Relaxed crystal structures

Li2ZrTe3 (C2/m), relaxed in r2SCAN:
{"group": "C2/m", "cell": {"a": 7.246, "b": 12.553, "c": 7.349, "beta": 109.24}, "sites": [["Zr", "4g", 0, 0.1664, 0], ["Li", "2b", 0, 0.5, 0], ["Li", "2c", 0, 0, 0.5], ["Li", "4h", 0, 0.3301, 0.5], ["Te", "4i", 0.2377, 0, 0.2455], ["Te", "8j", 0.2522, 0.3285, 0.2423]]}

CsLiZrTe3 (Cmcm), relaxed in r2SCAN:
{"group": "Cmcm", "cell": {"a": 4.278, "b": 16.883, "c": 11.277}, "sites": [["Zr", "4a", 0, 0, 0], ["Cs", "4c", 0, 0.7441, 0.25], ["Li", "4c", 0, 0.4616, 0.25], ["Te", "4c", 0, 0.0557, 0.25], ["Te", "8f", 0, 0.3833, 0.0433]]}

Cs2Li2ZrTe4 (C2/m), relaxed in r2SCAN:
{"group": "C2/m", "cell": {"a": 16.525, "b": 4.44, "c": 8.791, "beta": 108.77}, "sites": [["Zr", "2a", 0, 0, 0], ["Cs", "4i", 0.8632, 0, 0.4367], ["Li", "4i", 0.3196, 0, 0.0183], ["Te", "4i", 0.1858, 0, 0.1621], ["Te", "4i", 0.4855, 0, 0.2175]]}

Cs2Li2ZrTe4 (C2/m), relaxed in PBEsol:
{"group": "C2/m", "cell": {"a": 16.258, "b": 4.36, "c": 8.62, "beta": 108.48}, "sites": [["Zr", "2a", 0, 0, 0], ["Cs", "4i", 0.8634, 0, 0.4343], ["Li", "4i", 0.3205, 0, 0.0207], ["Te", "4i", 0.1862, 0, 0.1654], ["Te", "4i", 0.4867, 0, 0.2215]]}

Rb2Li2ZrTe4 (C2/m), relaxed in r2SCAN:
{"group": "C2/m", "cell": {"a": 16.344, "b": 4.398, "c": 8.496, "beta": 109.64}, "sites": [["Zr", "2a", 0, 0, 0], ["Rb", "4i", 0.8631, 0, 0.4357], ["Li", "4i", 0.3188, 0, 0.017], ["Te", "4i", 0.1891, 0, 0.1731], ["Te", "4i", 0.4863, 0, 0.227]]}

K2Li2ZrTe4 (C2/m), relaxed in r2SCAN:
{"group": "C2/m", "cell": {"a": 16.169, "b": 4.355, "c": 8.288, "beta": 110.49}, "sites": [["Zr", "2a", 0, 0, 0], ["K", "4i", 0.8624, 0, 0.4364], ["Li", "4i", 0.3181, 0, 0.0159], ["Te", "4i", 0.1924, 0, 0.183], ["Te", "4i", 0.4872, 0, 0.2348]]}

Cs2Li2ZrPo4 (C2/m), relaxed in r2SCAN:
{"group": "C2/m", "cell": {"a": 16.954, "b": 4.554, "c": 8.975, "beta": 108.82}, "sites": [["Zr", "2a", 0, 0, 0], ["Cs", "4i", 0.863, 0, 0.4333], ["Li", "4i", 0.3198, 0, 0.0183], ["Po", "4i", 0.1862, 0, 0.1665], ["Po", "4i", 0.4866, 0, 0.2212]]}

Rb2Li2ZrTe4 (P42/mcm), relaxed in r2SCAN:
{"group": "P4_2/mcm", "cell": {"a": 6.659, "c": 14.853}, "sites": [["Zr", "2b", 0, 0, 0.25], ["Li", "4e", 0, 0.5, 0.25], ["Rb", "4i", 0.2544, 0.2544, 0], ["Te", "8o", 0.2393, 0.2393, 0.3546]]}

Rb2Li2ZrTe4 (Ibam), relaxed in r2SCAN:
{"group": "Ibam", "cell": {"a": 6.556, "b": 12.887, "c": 15.29}, "sites": [["Zr", "4a", 0, 0, 0.25], ["Li", "8g", 0, 0.2667, 0.25], ["Rb", "8j", 0.2675, 0.1242, 0], ["Te", "16k", 0.2254, 0.1264, 0.3573]]}
